Relaxed structures from a DFT study of tris(N,N'-diisopropylformamidinato)indium adsorbed on bare Cu(111)

They can include metastable forms and reference structures, such as a clean host or a free molecule. Learned potentials proposed many of the starting structures, and made any amorphous part.

A slab (C21Cu108H45InN6), relaxed in rev-vdW-DF2 with the first 54 atoms held:
181
Lattice="13.2553 0 0 -6.6277 11.4794 0 0 0 30.399" pbc="T T F"
Cu 2.946 0 5.066
Cu 7.364 0 5.066
Cu 11.783 0 5.066
Cu 0.737 1.276 5.066
Cu 5.155 1.276 5.066
Cu 9.574 1.276 5.066
Cu -1.473 2.551 5.066
Cu 2.946 2.551 5.066
Cu 7.364 2.551 5.066
Cu 0.737 3.826 5.066
Cu 5.155 3.826 5.066
Cu 9.574 3.826 5.066
Cu -1.473 5.102 5.066
Cu 2.946 5.102 5.066
Cu 7.364 5.102 5.066
Cu -3.682 6.378 5.066
Cu 0.737 6.378 5.066
Cu 5.155 6.378 5.066
Cu -1.473 7.654 5.066
Cu 2.946 7.654 5.066
Cu 7.364 7.654 5.066
Cu -3.682 8.928 5.066
Cu 0.737 8.928 5.066
Cu 5.155 8.928 5.066
Cu -5.891 10.204 5.066
Cu -1.473 10.204 5.066
Cu 2.946 10.204 5.066
Cu 1.473 0 7.15
Cu 5.891 0 7.15
Cu 10.309 0 7.15
Cu -0.737 1.276 7.15
Cu 3.682 1.276 7.15
Cu 8.1 1.276 7.15
Cu 1.473 2.551 7.15
Cu 5.891 2.551 7.15
Cu 10.309 2.551 7.15
Cu -0.737 3.826 7.15
Cu 3.682 3.826 7.15
Cu 8.1 3.826 7.15
Cu -2.946 5.102 7.15
Cu 1.473 5.102 7.15
Cu 5.891 5.102 7.15
Cu -0.737 6.378 7.15
Cu 3.682 6.378 7.15
Cu 8.1 6.378 7.15
Cu -2.946 7.654 7.15
Cu 1.473 7.654 7.15
Cu 5.891 7.654 7.15
Cu -5.155 8.928 7.15
Cu -0.737 8.928 7.15
Cu 3.682 8.928 7.15
Cu -2.946 10.204 7.15
Cu 1.473 10.204 7.15
Cu 5.891 10.204 7.15
Cu 2.197 1.256 9.216
Cu 6.616 1.256 9.223
Cu 11.036 1.257 9.221
Cu -0.01 2.534 9.22
Cu 4.408 2.531 9.219
Cu 8.827 2.529 9.215
Cu 2.197 3.813 9.216
Cu 6.618 3.805 9.215
Cu 11.037 3.809 9.218
Cu -0.009 5.087 9.217
Cu 4.405 5.088 9.214
Cu 8.825 5.084 9.22
Cu -2.223 6.361 9.222
Cu 2.197 6.364 9.219
Cu 6.616 6.359 9.217
Cu -0.01 7.637 9.22
Cu 4.406 7.637 9.22
Cu 8.826 7.633 9.22
Cu -2.222 8.911 9.218
Cu 2.197 8.912 9.222
Cu 6.614 8.914 9.216
Cu -4.432 10.185 9.215
Cu -0.011 10.185 9.22
Cu 4.406 10.187 9.221
Cu -2.219 11.463 9.223
Cu 2.2 11.461 9.219
Cu 6.616 11.462 9.22
Cu 0.717 1.246 11.291
Cu 5.142 1.25 11.289
Cu 9.557 1.244 11.293
Cu 2.917 2.527 11.267
Cu 7.356 2.527 11.288
Cu 11.768 2.521 11.289
Cu 0.718 3.802 11.291
Cu 5.138 3.813 11.269
Cu 9.559 3.787 11.274
Cu -1.484 5.073 11.279
Cu 2.927 5.082 11.288
Cu 7.336 5.071 11.284
Cu 9.55 6.35 11.288
Cu 0.719 6.353 11.294
Cu 5.134 6.354 11.289
Cu -1.487 7.629 11.286
Cu 2.927 7.627 11.294
Cu 7.337 7.632 11.277
Cu -3.7 8.907 11.284
Cu 0.72 8.902 11.298
Cu 5.136 8.903 11.292
Cu -1.488 10.173 11.288
Cu 2.929 10.175 11.294
Cu 7.345 10.176 11.295
Cu -3.705 11.449 11.281
Cu 0.726 11.447 11.29
Cu 5.139 11.451 11.292
H 5.267 1.621 13.278
H 9.219 6.065 13.265
H 3.006 2.371 13.94
H 4.202 3.689 14.102
H 5.026 8.105 14.134
H -1.863 5.331 14.158
H 6.933 7.131 14.212
H 9.83 0.489 14.274
H 10.176 4.026 14.282
H -2.605 7.756 14.298
H -2.927 11.471 14.253
C 5.024 1.704 14.393
C 9.347 6.022 14.399
C 3.89 2.713 14.504
H 4.036 5.859 14.489
H -4.308 8.17 14.591
H 10.779 1.944 14.659
C -2.793 5.02 14.658
H -1.261 11.03 14.669
C 4.583 0.305 14.835
C 6.975 6.21 14.818
C -3.519 7.44 14.83
H 7.382 0.465 14.867
N 8.113 5.543 14.975
C 10.376 1.009 15.078
N 6.187 2.212 15.076
C 4.597 7.833 15.112
H 3.567 8.221 15.126
C 7.293 1.501 15.239
C 4.581 6.319 15.343
H 11.224 0.371 15.376
N 5.91 5.72 15.421
H 3.595 2.852 15.555
H -2.595 4.935 15.739
H 4.317 0.304 15.904
N 8.284 2.075 15.894
H -3.327 7.478 15.913
H 5.174 8.34 15.903
C 9.464 1.296 16.277
In 7.067 3.965 16.31
C 3.821 5.974 16.624
H 2.774 6.304 16.555
H 9.125 0.322 16.685
H 3.836 4.891 16.808
H 10.581 3.002 17.017
H 7.878 7.39 17.337
C 10.21 2.033 17.386
H 3.808 1.986 17.488
H 4.29 6.469 17.489
H -3.179 5.961 17.607
H 6.028 0.63 17.695
H 11.072 1.444 17.731
H 9.548 2.228 18.242
N 6.079 3.282 18.304
N 7.701 4.86 18.309
C 7.758 7.313 18.428
C 3.883 2.205 18.562
H 3.403 3.176 18.749
C -3.386 5.938 18.687
H 6.682 7.357 18.654
C 6.02 0.87 18.768
C 8.362 5.997 18.933
H 8.249 8.18 18.895
C 5.348 2.23 18.997
C 6.841 4.118 18.983
H 7.062 0.887 19.12
H 3.325 1.428 19.107
H 10.295 5.011 19.095
H -2.875 6.794 19.152
H 5.484 0.069 19.3
H 8.189 5.939 20.028
H 5.378 2.447 20.085
H 6.767 4.193 20.085

A slab (C21Cu108H45InN6), relaxed in vdW-DF2 with the first 54 atoms held:
181
Lattice="13.7917 0 0 -6.8958 11.9439 0 0 0 31.629" pbc="T T F"
Cu 3.065 0 5.271
Cu 7.662 0 5.271
Cu 12.259 0 5.271
Cu 0.766 1.327 5.271
Cu 5.363 1.327 5.271
Cu 9.961 1.327 5.271
Cu -1.533 2.655 5.271
Cu 3.065 2.655 5.271
Cu 7.662 2.655 5.271
Cu 0.767 3.981 5.271
Cu 5.363 3.981 5.271
Cu 9.961 3.981 5.271
Cu -1.533 5.308 5.271
Cu 3.065 5.308 5.271
Cu 7.662 5.308 5.271
Cu -3.831 6.636 5.271
Cu 0.766 6.636 5.271
Cu 5.363 6.636 5.271
Cu -1.533 7.963 5.271
Cu 3.065 7.963 5.271
Cu 7.662 7.963 5.271
Cu -3.831 9.289 5.271
Cu 0.767 9.289 5.271
Cu 5.363 9.289 5.271
Cu -6.13 10.617 5.271
Cu -1.533 10.617 5.271
Cu 3.065 10.617 5.271
Cu 1.533 0 7.439
Cu 6.13 0 7.439
Cu 10.726 0 7.439
Cu -0.766 1.327 7.439
Cu 3.831 1.327 7.439
Cu 8.428 1.327 7.439
Cu 1.533 2.655 7.439
Cu 6.13 2.655 7.439
Cu 10.726 2.655 7.439
Cu -0.766 3.981 7.439
Cu 3.831 3.981 7.439
Cu 8.428 3.981 7.439
Cu -3.065 5.308 7.439
Cu 1.533 5.308 7.439
Cu 6.13 5.308 7.439
Cu -0.767 6.636 7.439
Cu 3.831 6.636 7.439
Cu 8.428 6.636 7.439
Cu -3.065 7.963 7.439
Cu 1.533 7.963 7.439
Cu 6.13 7.963 7.439
Cu -5.363 9.289 7.439
Cu -0.767 9.289 7.439
Cu 3.831 9.289 7.439
Cu -3.065 10.617 7.439
Cu 1.533 10.617 7.439
Cu 6.13 10.617 7.439
Cu 2.281 1.296 9.588
Cu 6.882 1.297 9.591
Cu 11.479 1.297 9.592
Cu -0.013 2.626 9.59
Cu 4.582 2.625 9.587
Cu 9.181 2.62 9.583
Cu 2.284 3.956 9.586
Cu 6.884 3.951 9.583
Cu 11.48 3.952 9.585
Cu -0.009 5.282 9.585
Cu 4.58 5.287 9.583
Cu 9.179 5.281 9.59
Cu -2.314 6.61 9.588
Cu 2.284 6.613 9.589
Cu 6.88 6.609 9.589
Cu -0.012 7.937 9.589
Cu 4.582 7.938 9.592
Cu 9.179 7.936 9.59
Cu -2.315 9.264 9.589
Cu 2.283 9.263 9.593
Cu 6.878 9.266 9.589
Cu -4.615 10.591 9.588
Cu -0.016 10.588 9.592
Cu 4.581 10.589 9.593
Cu -2.314 11.916 9.593
Cu 2.285 11.914 9.591
Cu 6.88 11.916 9.592
Cu 5.348 1.288 11.745
Cu 3.036 2.613 11.731
Cu 7.65 2.616 11.743
Cu 12.24 2.609 11.749
Cu 9.94 3.927 11.731
Cu 5.342 3.955 11.718
Cu -1.543 5.264 11.726
Cu 3.04 5.273 11.745
Cu 7.632 5.264 11.746
Cu 9.937 6.596 11.737
Cu -1.549 7.928 11.742
Cu 7.633 7.926 11.743
Cu -3.854 9.256 11.747
Cu 0.744 1.284 11.757
Cu 9.939 1.28 11.757
Cu 0.745 3.94 11.752
Cu 0.745 6.597 11.753
Cu 5.338 6.599 11.755
Cu 3.042 7.923 11.759
Cu 0.745 9.25 11.759
Cu 5.341 9.249 11.76
Cu -1.553 10.577 11.757
Cu 3.043 10.574 11.759
Cu 7.64 10.575 11.758
Cu -3.853 11.904 11.755
Cu 0.749 11.899 11.754
Cu 5.343 11.9 11.757
H 9.877 6.38 13.961
H 5.759 1.917 14.09
H 3.544 2.895 14.663
H 4.825 4.12 14.739
H -1.759 5.446 14.755
H 10.31 0.729 14.928
H 10.737 4.236 14.856
H 7.663 7.481 14.91
H 5.804 8.617 14.897
H -2.322 7.935 15.003
H 4.071 0.46 15.145
C 10.045 6.285 15.06
C 5.51 2.096 15.158
C 4.446 3.205 15.2
H 4.733 6.397 15.24
H 11.322 2.123 15.332
C -2.694 5.185 15.26
H -3.972 8.447 15.374
C 7.674 6.59 15.544
C -3.232 7.661 15.547
H 7.836 0.79 15.595
H -1.21 11.902 15.65
C 4.952 0.765 15.718
C 10.893 1.198 15.726
N 8.786 5.872 15.689
N 6.716 2.568 15.856
C 5.349 8.365 15.858
H 4.339 8.786 15.856
H 11.712 0.521 15.988
C 7.8 1.813 15.987
C 5.275 6.839 16.092
H 4.17 3.431 16.233
N 6.596 6.185 16.198
H -2.483 5.045 16.324
N 8.839 2.33 16.63
H -3.004 7.633 16.615
H 5.925 8.849 16.653
H 4.662 0.88 16.766
C 10.01 1.487 16.965
In 7.706 4.323 17.097
H 9.647 0.522 17.349
H 3.457 6.909 17.292
C 4.476 6.524 17.372
H 4.428 5.448 17.546
H 11.205 3.131 17.744
C 10.816 2.168 18.085
H 4.958 6.983 18.241
H 8.854 7.706 18.186
H -2.84 6.063 18.348
H 11.661 1.543 18.383
H 4.315 2.689 18.351
H 6.417 1.097 18.588
H 10.188 2.348 18.96
N 8.499 5.161 19.133
N 6.705 3.763 19.164
C 8.779 7.623 19.272
C 4.402 2.886 19.422
C -3.005 6.05 19.427
H 7.73 7.756 19.549
H 4.015 3.888 19.616
C 6.424 1.346 19.652
C 9.291 6.242 19.743
H -4.43 8.431 19.724
C 7.573 4.512 19.827
H -2.65 5.092 19.812
C 5.872 2.774 19.871
H -2.407 6.849 19.874
H 7.454 1.274 20.01
H 3.778 2.163 19.953
H 5.82 0.607 20.185
H 9.164 6.188 20.835
H 5.917 2.992 20.949
H 7.533 4.592 20.921

The free adsorbate (C21H45InN6), relaxed in rev-vdW-DF2:
73
C21H45InN6
In 0.11 0.001 -0.099
C 1.488 -1.061 3.541
C 2.489 -0.981 2.383
C 3.373 0.262 2.505
N 1.789 -0.982 1.11
C 1.812 -2.027 0.301
N 0.989 -2.014 -0.73
C 0.999 -3.042 -1.755
C 1.313 -2.42 -3.119
C -0.342 -3.781 -1.778
H 2.001 -1.032 4.514
H 0.788 -0.213 3.487
H 0.9 -1.988 3.482
H 3.143 -1.877 2.426
H 3.919 0.265 3.461
H 4.105 0.304 1.686
H 2.755 1.17 2.461
H 2.495 -2.878 0.482
H 1.796 -3.777 -1.514
H 1.291 -3.179 -3.916
H 0.571 -1.642 -3.353
H 2.307 -1.95 -3.111
H -1.159 -3.073 -1.985
H -0.541 -4.258 -0.807
H -0.353 -4.558 -2.557
C -1.866 -2.887 2.013
C -2.601 -1.873 1.126
C -4.006 -1.584 1.661
N -1.787 -0.685 0.931
C -1.871 0.425 1.645
N -0.911 1.318 1.472
C -1.003 2.664 2.012
C -1.331 3.668 0.901
C 0.3 3.039 2.719
H -1.754 -2.487 3.033
H -2.418 -3.838 2.068
H -0.863 -3.086 1.611
H -2.714 -2.333 0.126
H -3.978 -1.22 2.699
H -4.519 -0.833 1.042
H -4.607 -2.505 1.653
H -2.698 0.62 2.349
H -1.825 2.69 2.758
H -1.37 4.696 1.293
H -0.558 3.621 0.118
H -2.299 3.433 0.437
H 0.244 4.055 3.138
H 1.136 3.009 2.004
H 0.521 2.336 3.535
C -3.059 1.736 -2.106
C -2.064 0.81 -2.816
C -2.661 -0.585 -3.002
N -0.824 0.714 -2.066
C 0.22 1.479 -2.325
N 1.197 1.492 -1.433
C 2.498 2.073 -1.719
C 3.535 0.969 -1.955
C 2.926 2.994 -0.575
H -2.642 2.748 -2.001
H -3.272 1.348 -1.097
H -4.006 1.804 -2.663
H -1.845 1.237 -3.817
H -3.61 -0.538 -3.557
H -1.969 -1.24 -3.549
H -2.859 -1.038 -2.018
H 0.281 2.082 -3.251
H 2.417 2.68 -2.644
H 4.531 1.394 -2.151
H 3.246 0.343 -2.811
H 3.599 0.322 -1.066
H 2.192 3.798 -0.424
H 3.004 2.419 0.36
H 3.906 3.449 -0.78

The free adsorbate (C21H45InN6), relaxed in vdW-DF2:
73
C21H45InN6
In 0.103 -0.006 -0.11
C 1.576 -1.096 3.562
C 2.563 -0.994 2.376
C 3.426 0.28 2.477
N 1.833 -1.013 1.101
C 1.837 -2.071 0.3
N 0.992 -2.073 -0.72
C 0.987 -3.119 -1.749
C 1.331 -2.512 -3.127
C -0.386 -3.827 -1.775
H 2.107 -1.068 4.518
H 0.868 -0.262 3.532
H 1.005 -2.026 3.509
H 3.232 -1.867 2.41
H 3.978 0.304 3.42
H 4.143 0.327 1.654
H 2.793 1.17 2.43
H 2.517 -2.915 0.478
H 1.755 -3.866 -1.499
H 1.312 -3.277 -3.908
H 0.607 -1.733 -3.384
H 2.324 -2.057 -3.109
H -1.178 -3.106 -1.994
H -0.6 -4.285 -0.806
H -0.41 -4.607 -2.541
C -1.912 -2.885 2.094
C -2.646 -1.898 1.155
C -4.084 -1.618 1.643
N -1.839 -0.686 0.943
C -1.906 0.416 1.681
N -0.94 1.314 1.518
C -1.031 2.671 2.073
C -1.378 3.689 0.962
C 0.291 3.043 2.773
H -1.82 -2.458 3.097
H -2.457 -3.831 2.169
H -0.908 -3.091 1.718
H -2.721 -2.377 0.171
H -4.095 -1.222 2.662
H -4.585 -0.902 0.988
H -4.662 -2.545 1.644
H -2.718 0.599 2.392
H -1.838 2.691 2.823
H -1.428 4.705 1.364
H -0.614 3.662 0.179
H -2.34 3.448 0.506
H 0.238 4.05 3.197
H 1.116 3.018 2.056
H 0.516 2.34 3.577
C -3.065 1.782 -2.158
C -2.066 0.849 -2.881
C -2.67 -0.555 -3.08
N -0.812 0.741 -2.124
C 0.238 1.512 -2.37
N 1.214 1.526 -1.47
C 2.532 2.114 -1.749
C 3.588 1.001 -1.936
C 2.931 3.079 -0.613
H -2.641 2.781 -2.036
H -3.293 1.385 -1.164
H -3.998 1.868 -2.721
H -1.847 1.279 -3.871
H -3.609 -0.5 -3.636
H -1.98 -1.201 -3.627
H -2.872 -1.015 -2.108
H 0.302 2.116 -3.285
H 2.468 2.689 -2.685
H 4.574 1.427 -2.138
H 3.314 0.349 -2.769
H 3.651 0.389 -1.032
H 2.194 3.878 -0.51
H 2.986 2.54 0.336
H 3.907 3.528 -0.809
